Relaxed structures: P21/m TaS3(10-1) on P63/mmc Hf(10-10)

1 cell of TaS3(10-1) on 3 of Hf(10-10), with [010] along [1-210]; the film is strained by +0.8% and −4.9% in the plane and +1.8% along its normal. The learned potential PET-MAD placed the film on the substrate, for up to three pairs of terminations. DFT then relaxed up to 6 Å on each side of the interface, with the rest of the substrate held and the rest of the film rigid, and the same atoms of each slab alone.

The interface (30 Hf, 36 S and 12 Ta atoms), relaxed in r2SCAN+rVV10:
78
Lattice="3.1827 0 0 0 15.0661 0 0 0 43.2" pbc="T T F"
Hf 3.165 3.772 6.645
Hf 3.165 8.794 6.645
Hf 3.165 13.816 6.645
Hf 1.576 1.257 7.535
Hf 1.576 6.279 7.535
Hf 1.576 11.301 7.535
Hf 1.582 3.771 9.315
Hf 1.582 8.793 9.315
Hf 1.582 13.815 9.315
Hf 3.175 1.257 10.259
Hf 3.175 6.279 10.259
Hf 3.175 11.301 10.259
Hf 0 3.767 12.086
Hf 0 8.789 12.086
Hf 0 13.811 12.086
Hf 1.591 1.256 13.005
Hf 1.591 6.278 13.005
Hf 1.591 11.3 13.005
Hf 1.592 8.777 14.793
Hf 1.594 13.837 14.774
Hf 1.593 3.758 14.891
Hf 0 11.275 15.783
Hf 0.002 1.244 15.905
Hf 0.001 6.237 15.866
Hf 0.003 8.841 17.407
Hf 0.008 13.694 17.366
Hf 0.004 3.673 17.667
Hf 1.594 6.284 18.548
Hf 1.596 1.081 18.649
Hf 1.602 11.316 19.158
S 1.595 8.779 19.288
S 1.597 3.477 19.809
S 0.013 13.281 19.767
S 1.606 0.371 20.995
S 1.618 6.38 21.018
S 0.013 10.906 21.23
Ta 0.016 2.154 21.546
Ta 1.606 12.824 21.811
Ta 0.025 6.635 22.735
S 0.02 4.193 23.075
S 0.016 13.894 23.285
S 1.608 1.723 23.474
S 0.02 8.858 23.527
S 1.609 11.424 24.148
S 1.615 6.336 24.546
Ta 1.611 3.815 24.997
Ta 1.61 8.82 25.475
Ta 0.019 12.705 25.545
S 1.611 14.554 26.074
S 0.022 2.6 26.47
S 0.02 10.356 26.617
S 0.016 4.691 26.716
S 0.019 7.501 26.764
S 1.608 12.985 27.433
S 0.017 0.564 29.119
S 1.611 6.039 29.788
S 1.61 8.867 29.834
S 1.611 3.186 29.932
S 1.608 10.949 30.082
S 0.02 14.06 30.477
Ta 1.611 0.842 31.008
Ta 0.019 4.725 31.071
Ta 0.018 9.738 31.558
S 0.018 7.265 32.23
S 0.021 2.135 32.356
S 0.023 12.068 32.69
S 1.609 4.777 32.981
S 1.611 14.747 33.315
S 1.609 9.572 33.424
Ta 1.609 7.096 34.097
Ta 1.614 12.127 34.609
Ta 0.018 0.972 34.666
S 1.609 2.821 35.191
S 0.017 5.868 35.568
S 0.024 13.682 35.726
S 0.016 7.953 35.832
S 0.022 10.805 35.876
S 1.609 1.265 36.565

The strained slab of P21/m TaS3(10-1) alone (36 S and 12 Ta atoms), relaxed in r2SCAN+rVV10:
48
Lattice="3.1827 0 0 0 15.0661 0 0 0 30.24" pbc="T T F"
S 0.024 12.274 6.821
S 1.615 2.705 7.544
S 1.614 5.519 7.571
S 1.615 14.904 7.665
S 1.616 7.624 7.812
S 0.024 10.707 8.182
Ta 1.615 12.553 8.716
Ta 0.024 1.375 8.817
Ta 0.024 6.4 9.272
S 0.024 3.916 9.957
S 0.024 13.847 10.089
S 0.023 8.733 10.392
S 1.616 1.424 10.741
S 1.615 11.354 11.025
S 1.615 6.249 11.165
Ta 1.616 3.767 11.84
Ta 1.615 8.772 12.318
Ta 0.023 12.657 12.388
S 1.615 14.506 12.917
S 0.026 2.552 13.312
S 0.025 10.308 13.461
S 0.021 4.643 13.559
S 0.023 7.454 13.607
S 1.613 12.937 14.276
S 0.022 0.516 15.962
S 1.616 5.992 16.631
S 1.615 8.819 16.677
S 1.615 3.138 16.775
S 1.613 10.901 16.925
S 0.025 14.013 17.32
Ta 1.615 0.794 17.851
Ta 0.024 4.678 17.914
Ta 0.022 9.69 18.401
S 0.022 7.218 19.073
S 0.025 2.087 19.199
S 0.027 12.021 19.533
S 1.614 4.729 19.825
S 1.615 14.7 20.158
S 1.614 9.524 20.267
Ta 1.614 7.049 20.94
Ta 0.023 0.924 21.509
Ta 1.619 12.08 21.452
S 1.614 2.773 22.034
S 0.021 5.821 22.411
S 0.028 13.635 22.569
S 0.02 7.905 22.675
S 0.026 10.757 22.719
S 1.613 1.218 23.408
